Relaxed surfaces of BaPdSn3 (I4mm)

Miller indices refer to the conventional cell with roughly a = 4.9 Å, c = 11.2 Å. A slab's termination, or an adsorbate's site, needn't be the most stable one. Unless it was free, the lattice is the bulk crystal's, which may come from another functional.

A (101) slab (6 Ba, 6 Pd and 18 Sn atoms), relaxed in r2SCAN with the first 12 atoms held:
30
Lattice="6.6054 0 0 -2.9189 9.1549 0 0 0 29.3507" pbc="T T F"
Ba 4.722 0.758 12.417
Ba -0.04 5.336 12.417
Sn 1.424 2.087 13.548
Sn 3.267 6.664 13.548
Pd 3.294 3.993 13.998
Pd -1.468 8.571 13.998
Sn 5.56 3.081 15.073
Sn 0.798 7.658 15.073
Sn 6.186 0.169 15.807
Sn 1.424 4.746 15.807
Ba 2.879 1.501 16.934
Ba -1.883 6.078 16.934
Ba 6.542 0.032 8.15
Sn 3.26 1.348 9.01
Sn -1.463 5.888 9.09
Pd 5.101 3.218 9.705
Pd 0.302 7.881 9.701
Sn 0.89 2.438 10.418
Sn 2.589 6.815 10.413
Sn 3.23 4.057 11.299
Sn -1.61 8.583 11.324
Sn 1.413 7.414 18.017
Sn -0.323 2.793 18.145
Pd 6.252 0.106 18.518
Pd 1.508 4.756 18.53
Sn 3.796 3.732 19.579
Sn -0.927 8.41 19.602
Sn 4.435 0.903 20.406
Sn -0.37 5.437 20.42
Ba 2.843 6.822 21.137

A (100) slab (6 Ba, 6 Pd and 18 Sn atoms), relaxed in r2SCAN:
30
Lattice="4.9347 0 0 0 11.2171 0 0 0 28.1366" pbc="T T F"
Sn 0 2.833 7.786
Sn 2.467 1.045 7.863
Ba 2.467 5.559 7.953
Sn 0 8.466 7.972
Pd 2.467 9.614 8.217
Sn 0 6.503 10.319
Sn 2.467 2.74 10.355
Pd 0 3.84 10.353
Sn 2.467 8.292 10.433
Ba 0 11.2 10.398
Sn 2.467 0.897 12.85
Sn 0 2.713 12.824
Ba 2.467 5.507 12.832
Sn 0 8.334 12.853
Pd 2.467 9.44 12.863
Sn 2.467 2.725 15.284
Pd 0 3.832 15.274
Sn 0 6.505 15.287
Sn 2.467 8.322 15.313
Ba 0 11.115 15.305
Sn 0 2.683 17.704
Ba 2.467 5.592 17.738
Sn 2.467 0.894 17.818
Sn 0 8.349 17.781
Pd 2.467 9.448 17.783
Pd 0 4.005 19.92
Sn 2.467 2.857 20.164
Ba 0 11.168 20.184
Sn 0 6.654 20.274
Sn 2.467 8.441 20.351
